Relaxed crystal structures

Ba2Ge5N8 (Pmn21), relaxed in r2SCAN+rVV10:
{"group": "Pmn2_1", "cell": {"a": 6.052, "b": 7.202, "c": 9.871}, "sites": [["Ba", "2a", 0, 0.8602, 0], ["Ba", "2a", 0, 0.8785, 0.3649], ["Ge", "4b", 0.2532, 0.6667, 0.6789], ["Ge", "2a", 0, 0.0532, 0.675], ["Ge", "2a", 0, 0.4178, 0.458], ["Ge", "2a", 0, 0.3994, 0.8963], ["N", "2a", 0, 0.1831, 0.5137], ["N", "4b", 0.2547, 0.9156, 0.6675], ["N", "4b", 0.2475, 0.4469, 0.0071], ["N", "2a", 0, 0.5862, 0.7685], ["N", "2a", 0, 0.1646, 0.8413], ["N", "2a", 0, 0.4343, 0.2674]]}

CaCdGe2N4 (I-4), relaxed in r2SCAN+rVV10:
{"group": "I-4", "cell": {"a": 5.173, "c": 7.813}, "sites": [["Ca", "2a", 0, 0, 0], ["Cd", "2c", 0, 0.5, 0.25], ["Ge", "2b", 0, 0, 0.5], ["Ge", "2d", 0, 0.5, 0.75], ["N", "8g", 0.324, 0.2556, 0.1283]]}

BaGe6N8 (Imm2), relaxed in r2SCAN:
{"group": "Imm2", "cell": {"a": 9.219, "b": 9.119, "c": 5.113}, "sites": [["Ba", "2a", 0, 0, 0.53], ["Ge", "8e", 0.1875, 0.1661, 0.0276], ["Ge", "4c", 0.3612, 0, 0.5238], ["N", "8e", 0.2719, 0.1596, 0.3598], ["N", "4c", 0.2575, 0, 0.8473], ["N", "4d", 0, 0.1661, 0.1037]]}

CaCdGe2N4 (Pc), relaxed in r2SCAN+rVV10:
{"group": "Pn", "cell": {"a": 5.361, "b": 5.557, "c": 7.172, "beta": 89.83}, "sites": [["Ca", "2a", 0.987, 0.8208, 0.624], ["Cd", "2a", 0.4969, 0.6749, 0.3792], ["Ge", "2a", 1.0047, 0.8085, 0.1268], ["Ge", "2a", 0.5051, 0.6828, 0.8757], ["N", "2a", 0.3479, 0.7794, 0.0938], ["N", "2a", 0.8462, 0.7035, 0.9152], ["N", "2a", 0.432, 0.8635, 0.6604], ["N", "2a", 0.9145, 0.6358, 0.3366]]}

MgCdGe2N4 (Pc), relaxed in r2SCAN+rVV10:
{"group": "Pn", "cell": {"a": 5.297, "b": 5.538, "c": 6.73, "beta": 89.9}, "sites": [["Mg", "2a", 0.99, 0.8342, 0.624], ["Cd", "2a", 0.4911, 0.6704, 0.3772], ["Ge", "2a", 0.9944, 0.8233, 0.1259], ["Ge", "2a", 0.495, 0.6837, 0.8749], ["N", "2a", 0.3434, 0.8206, 0.0946], ["N", "2a", 0.8445, 0.7124, 0.8945], ["N", "2a", 0.3821, 0.8598, 0.6575], ["N", "2a", 0.9165, 0.6448, 0.3558]]}

NaInGe2N4 (Pc), relaxed in r2SCAN:
{"group": "Pn", "cell": {"a": 5.35, "b": 5.6, "c": 6.883, "beta": 90.19}, "sites": [["In", "2a", 0.99, 0.8331, 0.624], ["Na", "2a", 0.479, 0.6675, 0.3792], ["Ge", "2a", 0.9942, 0.8218, 0.1277], ["Ge", "2a", 0.4924, 0.6853, 0.8763], ["N", "2a", 0.3372, 0.8149, 0.0901], ["N", "2a", 0.8359, 0.7246, 0.9008], ["N", "2a", 0.3904, 0.8633, 0.6636], ["N", "2a", 0.9194, 0.6394, 0.3515]]}

Na2InGaGe4N8 (Pc), relaxed in r2SCAN+rVV10:
{"group": "Pc", "cell": {"a": 8.551, "b": 5.553, "c": 8.521, "beta": 103.71}, "sites": [["Ga", "2a", 0.1835, 0.8407, 0.8075], ["In", "2a", 0.6816, 0.8292, 0.3002], ["Na", "2a", 0.0539, 0.6649, 0.4268], ["Na", "2a", 0.546, 0.6677, 0.9243], ["Ge", "2a", 0.4262, 0.8266, 0.5586], ["Ge", "2a", 0.939, 0.8288, 0.0555], ["Ge", "2a", 0.8129, 0.6864, 0.6793], ["Ge", "2a", 0.3018, 0.6822, 0.1819], ["N", "2a", 0.1256, 0.8412, 0.2175], ["N", "2a", 0.6229, 0.8163, 0.709], ["N", "2a", 0.9831, 0.729, 0.8611], ["N", "2a", 0.4644, 0.7225, 0.365], ["N", "2a", 0.8632, 0.8624, 0.5168], ["N", "2a", 0.3493, 0.8584, 0.0128], ["N", "2a", 0.275, 0.651, 0.6472], ["N", "2a", 0.7866, 0.6378, 0.1265]]}

Na2InGaGe4N8 (P1), relaxed in r2SCAN+rVV10:
{"group": "P1", "cell": {"a": 5.263, "b": 5.552, "c": 6.728, "alpha": 90.18, "beta": 90.14, "gamma": 90.26}, "sites": [["Ga", "1a", 0.992, 0.838, 0.624], ["In", "1a", 0.4921, 0.1657, 0.1187], ["Na", "1a", 0.4812, 0.6686, 0.384], ["Na", "1a", 0.9797, 0.3354, 0.8667], ["Ge", "1a", 0.9961, 0.8221, 0.1258], ["Ge", "1a", 0.4937, 0.1665, 0.6233], ["Ge", "1a", 0.4908, 0.6829, 0.8676], ["Ge", "1a", 0.9957, 0.3145, 0.3783], ["N", "1a", 0.8415, 0.7325, 0.8816], ["N", "1a", 0.3574, 0.8621, 0.6621], ["N", "1a", 0.9243, 0.6462, 0.3674], ["N", "1a", 0.8422, 0.1512, 0.5853], ["N", "1a", 0.3438, 0.8073, 0.0917], ["N", "1a", 0.3432, 0.2794, 0.397], ["N", "1a", 0.8979, 0.1419, 0.1554], ["N", "1a", 0.4235, 0.3568, 0.8456]]}

Na2InGaGe4N8 (P-4), relaxed in r2SCAN+rVV10:
{"group": "P-4", "cell": {"a": 4.77, "c": 8.566}, "sites": [["Ga", "1a", 0, 0, 0], ["In", "1d", 0.5, 0.5, 0.5], ["Na", "2g", 0, 0.5, 0.2424], ["Ge", "1b", 0, 0, 0.5], ["Ge", "1c", 0.5, 0.5, 0], ["Ge", "2g", 0, 0.5, 0.756], ["N", "4h", 0.2952, 0.227, 0.1107], ["N", "4h", 0.8096, 0.7407, 0.624]]}

Na2InGaGe4N8 (P1), relaxed in r2SCAN+rVV10:
{"group": "P1", "cell": {"a": 5.261, "b": 5.549, "c": 13.448, "alpha": 90.06, "beta": 90.16, "gamma": 90.01}, "sites": [["Na", "1a", 0, 0, 0], ["Na", "1a", 0.0016, 0.9975, 0.5], ["Na", "1a", 0.5003, 0.3286, 0.7449], ["Na", "1a", 0.5026, 0.3359, 0.2543], ["In", "1a", 0.0107, 0.4962, 0.8707], ["In", "1a", 0.5098, 0.8371, 0.1234], ["Ga", "1a", 0.0135, 0.5042, 0.3747], ["Ga", "1a", 0.515, 0.8237, 0.6222], ["Ge", "1a", 0.0138, 0.979, 0.7415], ["Ge", "1a", 0.0146, 0.4908, 0.1309], ["Ge", "1a", 0.0148, 0.9833, 0.256], ["Ge", "1a", 0.0161, 0.495, 0.6179], ["Ge", "1a", 0.5136, 0.3474, 0.4987], ["Ge", "1a", 0.5135, 0.3517, 0.9985], ["Ge", "1a", 0.5135, 0.8314, 0.3806], ["Ge", "1a", 0.5178, 0.8441, 0.8684], ["N", "1a", 0.3602, 0.4805, 0.1085], ["N", "1a", 0.3631, 0.9468, 0.2661], ["N", "1a", 0.3641, 0.9322, 0.7481], ["N", "1a", 0.3672, 0.5074, 0.6045], ["N", "1a", 0.3804, 0.5228, 0.3937], ["N", "1a", 0.416, 0.5278, 0.8888], ["N", "1a", 0.439, 0.0264, 0.9828], ["N", "1a", 0.4484, 0.0151, 0.498], ["N", "1a", 0.8597, 0.3915, 0.0139], ["N", "1a", 0.8621, 0.82, 0.3593], ["N", "1a", 0.8653, 0.3914, 0.4997], ["N", "1a", 0.8664, 0.8542, 0.8535], ["N", "1a", 0.8811, 0.7985, 0.6386], ["N", "1a", 0.9157, 0.8118, 0.1446], ["N", "1a", 0.9436, 0.3052, 0.7305], ["N", "1a", 0.9451, 0.315, 0.2498]]}
